Relaxed structures: In0.4375Ga0.5625As0.6875P0.3125/In0.4375Al0.5625P on GaAs(001)

Each layer is strained to the substrate's lattice, and an alloy is one quasirandom cell.

A superlattice of the two layers (Al14As15Ga13In21P33), relaxed in r2SCAN:
96
Lattice="7.9917 0 0 0 7.9917 0 0 0 34.5567" pbc="T T T"
Ga 4.042 0.001 0.735
In 7.965 0.008 0.691
Ga 0.005 3.984 0.663
Ga 4.005 3.992 0.711
P 1.998 3.91 2.025
P 6.01 4.003 1.984
P 5.91 7.989 2.149
As 2.092 0.102 2.197
Ga 2.052 2.113 3.588
In 5.955 2.061 3.604
In 2.009 5.904 3.589
In 5.985 5.937 3.592
As 0.116 2.097 5.084
P 3.889 2.127 5.08
As 0.003 5.895 5.211
As 3.995 5.898 5.226
In 3.949 0.097 6.611
Ga 3.963 3.922 6.61
In 0.051 0.032 6.668
Ga 0.041 3.96 6.663
As 5.975 3.889 7.999
As 2.029 3.992 8.124
As 5.981 0.098 8.213
As 2.019 7.977 8.34
Ga 2.011 2.049 9.617
Ga 5.98 2.065 9.602
In 5.937 5.921 9.638
Ga 2.063 5.927 9.674
As 3.997 2.031 11.037
As 7.989 2.121 10.989
As 0.099 5.862 11.112
P 3.901 5.958 11.16
Ga 3.988 7.984 12.428
In 7.988 0.04 12.524
Ga 3.964 3.995 12.507
Ga 0.042 3.941 12.602
P 5.848 0.014 13.848
P 5.958 3.975 13.801
P 2.049 3.879 13.945
As 2.133 0.114 13.997
In 5.909 5.979 15.325
In 5.87 2.009 15.4
In 2.07 5.94 15.421
Ga 2.119 2.054 15.478
As 0.073 2.003 16.795
As 7.951 5.991 16.871
P 3.917 2.012 17.053
As 4.031 5.988 17.113
Al 3.994 3.951 18.444
Al 3.988 0.049 18.452
In 7.979 0.018 18.456
In 7.961 3.977 18.465
P 2.098 4.076 19.834
P 5.882 0.034 19.914
P 5.863 3.965 19.903
P 2.091 7.918 19.865
Al 2.043 5.979 21.225
Al 5.933 5.983 21.198
In 2.041 2.016 21.302
Al 5.94 2.012 21.263
P 7.976 5.896 22.464
P 7.868 2.095 22.623
P 3.999 5.995 22.61
P 4.116 1.997 22.761
Al 4.024 4.035 23.989
Al 7.948 4.04 23.969
In 7.945 7.946 23.981
Al 4.027 7.953 23.993
P 1.998 4.003 25.234
P 2.099 7.99 25.326
P 5.978 4.114 25.356
P 5.874 7.881 25.45
In 2.057 2.023 26.828
In 5.941 2.023 26.828
In 2.055 5.973 26.831
Al 5.946 5.976 26.831
P 7.887 5.99 28.149
P 0.003 2 28.273
P 4.115 5.981 28.349
P 4.002 2.004 28.474
Al 4.03 4.031 29.728
In 7.952 4.037 29.74
In 7.952 7.948 29.733
Al 4.036 7.95 29.736
P 2.11 4.122 31.085
P 2.1 7.863 31.097
P 5.873 4.009 31.21
P 5.892 7.978 31.237
In 2.061 2.003 32.472
Al 5.945 2.016 32.514
Al 2.051 5.982 32.53
Al 5.95 5.975 32.561
P 7.908 2.089 33.814
P 0.018 5.903 33.796
P 3.988 5.998 33.944
P 4.095 1.991 33.978
